Relaxed surfaces of Sc5Ru4Ba (P4/nmm)

Miller indices refer to the conventional cell with roughly a = 4.5 Å, c = 22.1 Å. A slab's termination, or an adsorbate's site, needn't be the most stable one. Unless it was free, the lattice is the bulk crystal's, which may come from another functional.

A (001) slab (2 Ba, 8 Ru and 10 Sc atoms), relaxed in PBEsol:
20
Lattice="4.4813 0 0 0 4.4813 0 0 0 34.7719" pbc="T T F"
Ba 1.12 1.12 7.981
Sc 3.361 1.12 11.148
Sc 1.12 3.361 11.148
Ru 1.12 1.12 12.546
Ru 3.361 3.361 12.576
Sc 3.361 1.12 14.241
Sc 1.12 3.361 14.241
Ru 1.12 1.12 15.795
Ru 3.361 3.361 15.797
Sc 3.361 1.12 17.386
Sc 1.12 3.361 17.386
Ru 1.12 1.12 18.975
Ru 3.361 3.361 18.976
Sc 3.361 1.12 20.53
Sc 1.12 3.361 20.53
Ru 1.12 1.12 22.196
Ru 3.361 3.361 22.226
Sc 3.361 1.12 23.624
Sc 1.12 3.361 23.624
Ba 3.361 3.361 26.791

A (001) slab with Ba2 beyond the crystal's formula (6 Ba, 16 Ru and 20 Sc atoms), relaxed in PBEsol:
42
Lattice="4.4813 0 0 0 8.9627 0 0 0 41.2872" pbc="T T F"
Ba 3.361 1.118 8.101
Ba 1.12 3.327 11.186
Ba 1.12 7.877 11.187
Sc 1.12 1.121 14.418
Sc 3.361 3.359 14.406
Sc 1.12 5.602 14.396
Sc 3.361 7.846 14.405
Ru 3.361 1.121 15.84
Ru 1.12 3.362 15.809
Ru 3.361 5.603 15.827
Ru 1.12 7.842 15.807
Sc 1.12 1.121 17.505
Sc 3.361 3.363 17.501
Sc 1.12 5.602 17.496
Sc 3.361 7.842 17.499
Ru 3.361 1.121 19.057
Ru 1.12 3.362 19.055
Ru 3.361 5.601 19.054
Ru 1.12 7.842 19.053
Sc 1.12 1.12 20.645
Sc 3.361 3.361 20.646
Sc 1.12 5.602 20.641
Sc 3.361 7.843 20.642
Ru 3.361 1.121 22.234
Ru 1.12 3.361 22.234
Ru 3.361 5.601 22.232
Ru 1.12 7.842 22.23
Sc 1.12 1.121 23.788
Sc 3.361 3.361 23.791
Sc 1.12 5.6 23.786
Sc 3.361 7.842 23.782
Ru 1.12 7.842 25.447
Ru 3.361 1.12 25.48
Ru 1.12 3.36 25.461
Ru 3.361 5.601 25.479
Sc 1.12 1.117 26.883
Sc 3.361 3.361 26.891
Sc 1.12 5.604 26.881
Sc 3.361 7.841 26.869
Ba 3.361 1.086 30.1
Ba 3.361 5.636 30.101
Ba 1.12 7.845 33.187
